Relaxed surfaces of AlVO4 (I-43d)

Miller indices refer to the conventional cell with roughly a = 10.9 Å. A slab's termination, or an adsorbate's site, needn't be the most stable one. Unless it was free, the lattice is the bulk crystal's, which may come from another functional.

A (110) slab with V2O4 beyond the crystal's formula (10 Al, 44 O and 12 V atoms, net moment 2 μB), relaxed in r2SCAN:
66
Lattice="9.4389 0 0 -3.1463 8.8991 0 0 0 28.047" pbc="T T F"
O 7.074 2.15 7.004
O 5.905 4.543 7.561
O 4.183 6.856 7.565
Al 5.77 6.212 7.718
O -2.386 7.212 8.118
V 6.429 2.974 8.182
V 2.662 6.76 8.381
O 2.464 0.556 8.826
O 5.087 2.104 8.832
O 1.827 8.158 8.803
O 9.201 0.608 9.264
Al 4.111 0.733 9.321
O 2.443 5.391 9.343
V -2.113 8.554 9.277
O 7.712 3.356 9.42
O -1.993 7.816 10.851
V -1.158 3.78 10.997
O 0.479 4.278 11.029
Al 2.152 4.801 10.995
O 4.048 0.831 11.084
O 3.206 3.471 11.398
O 7.328 5.064 11.538
O 8.03 2.451 12.019
O 2.628 6.186 11.967
Al 7.033 6.714 12.112
V 3.811 2.083 12.193
O 3.518 8.808 12.478
O 5.329 6.74 12.577
O 5.328 2.412 12.904
V 3.705 7.162 12.879
Al 6.866 1.573 13.004
O 2.72 1.575 13.396
O -1.386 6.958 13.525
O 3.333 6.958 14.522
O 7.44 1.575 14.651
Al 2.147 1.573 15.043
O 0.609 2.412 15.143
V -1.015 7.162 15.168
O 0.609 6.74 15.47
O -1.201 8.808 15.569
V 8.53 2.083 15.854
Al 2.314 6.714 15.935
O 3.311 2.451 16.028
O -2.092 6.186 16.08
O 2.609 5.064 16.509
O 7.926 3.471 16.649
O 8.767 0.831 16.963
O 5.198 4.278 17.018
V 3.561 3.78 17.05
Al 6.871 4.801 17.052
O 2.726 7.816 17.196
O 2.993 3.356 18.627
Al 8.83 0.733 18.726
O 7.163 5.391 18.704
O 4.481 0.608 18.783
V 2.606 8.554 18.77
O 7.184 0.556 19.221
O 0.367 2.104 19.215
O 6.547 8.158 19.244
V -2.058 6.76 19.666
V 1.709 2.974 19.865
O 2.333 7.212 19.929
Al 1.051 6.212 20.329
O 1.186 4.543 20.486
O -0.537 6.856 20.482
O 2.354 2.15 21.043

A (110) slab (9 Al, 36 O and 9 V atoms), relaxed in r2SCAN:
54
Lattice="9.4389 0 0 -3.1463 8.8991 0 0 0 27.4777" pbc="T T F"
O 2.096 7.778 7.164
V 2.24 8.302 8.643
O 6.991 0.108 8.897
O 4.177 0.687 8.931
O 7.33 5.574 8.904
O -2.701 8.289 9.028
Al 8.599 0.456 9.175
O -0.452 2.02 9.792
O 1.949 7.017 9.77
V -2.247 6.8 9.899
Al 3.821 1.776 10.14
O 0.617 4.511 10.41
O 2.241 2.277 10.513
O -0.741 7.037 10.746
V 0.649 2.884 10.784
Al 0.799 6.246 10.805
O 5.045 2.434 11.132
O 5.919 6.479 11.06
O 0.224 2.646 12.411
O 1.401 6.238 12.463
Al 5.554 6.164 12.701
V 5.452 2.764 12.783
O 6.976 2.098 13.141
O 5.504 4.43 13.052
O 4.017 6.818 13.204
O 4.269 2.03 13.743
Al 8.618 2.177 13.739
V 2.402 6.734 13.739
O 6.783 6.926 13.735
O 9.092 0.602 14.337
O 1.943 8.284 14.273
O -0.804 8.891 14.425
V -2.358 8.286 14.694
Al 3.96 0.617 14.777
O 2.268 5.625 15.015
O -0.727 3.318 15.067
O -2.533 7.792 16.345
O 4.135 1.066 16.418
V -0.643 3.798 16.693
O 3.735 3.872 16.732
Al 2.476 5.061 16.672
O -1.746 5.096 16.964
O 0.901 4.31 17.067
Al 6.693 6.419 17.337
V 4.014 2.372 17.579
O 8.348 2.472 17.686
O 2.82 6.402 17.707
Al 7.002 1.585 18.303
O 5.569 2.441 18.45
O 5.547 6.392 18.547
O 2.812 2.095 18.574
O 4.064 8.851 18.58
V 3.934 7.104 18.835
O 3.488 6.793 20.314

A (110) slab with V4O6 beyond the crystal's formula (8 Al, 38 O and 12 V atoms), relaxed in r2SCAN:
58
Lattice="9.4389 0 0 -3.1463 8.8991 0 0 0 28.047" pbc="T T F"
O 6.857 7.22 8.194
O 1.672 8.15 8.685
O 2.051 0.448 8.888
O 5.179 1.814 8.927
O 7.85 0.02 8.956
V 3.254 7.651 9.099
V -2.624 8.474 9.142
V 6.862 1.621 9.216
Al 3.821 0.615 9.274
O 8.024 2.976 9.566
O 3.155 6.176 9.933
O -2.619 7.884 10.746
O 0.711 4.501 10.943
O 3.717 0.894 11.011
V -0.898 3.834 11.019
Al 2.383 5.112 11.153
O 3.368 3.666 11.331
O 7.46 5.118 11.331
Al 6.974 6.668 12.021
V 3.83 2.204 12.088
O 8.325 2.632 12.208
O 2.652 6.219 12.513
O 5.449 2.315 12.646
O 3.836 8.825 12.687
O 5.417 6.574 12.851
Al 7.041 1.668 13.003
O -1.188 7.147 13.145
V 3.864 7.193 13.228
O 2.755 1.884 13.362
O 7.474 1.884 14.685
V -0.856 7.193 14.819
O 3.531 7.147 14.902
Al 2.321 1.668 15.044
O 0.698 6.574 15.196
O 0.73 2.315 15.401
O -0.883 8.825 15.36
O -2.067 6.219 15.534
O 3.605 2.632 15.839
V 8.55 2.204 15.959
Al 2.254 6.668 16.026
O 8.088 3.666 16.716
O 2.741 5.118 16.716
Al 7.102 5.112 16.894
O 8.437 0.894 17.036
V 3.821 3.834 17.028
O 5.43 4.501 17.104
O 2.101 7.884 17.301
O -1.564 6.176 18.114
O 3.305 2.976 18.481
Al 8.54 0.615 18.773
V 2.143 1.621 18.831
V -1.466 7.651 18.948
V 2.095 8.474 18.905
O 3.131 0.02 19.091
O 0.459 1.814 19.12
O 6.77 0.448 19.159
O 6.391 8.15 19.362
O 2.138 7.22 19.853
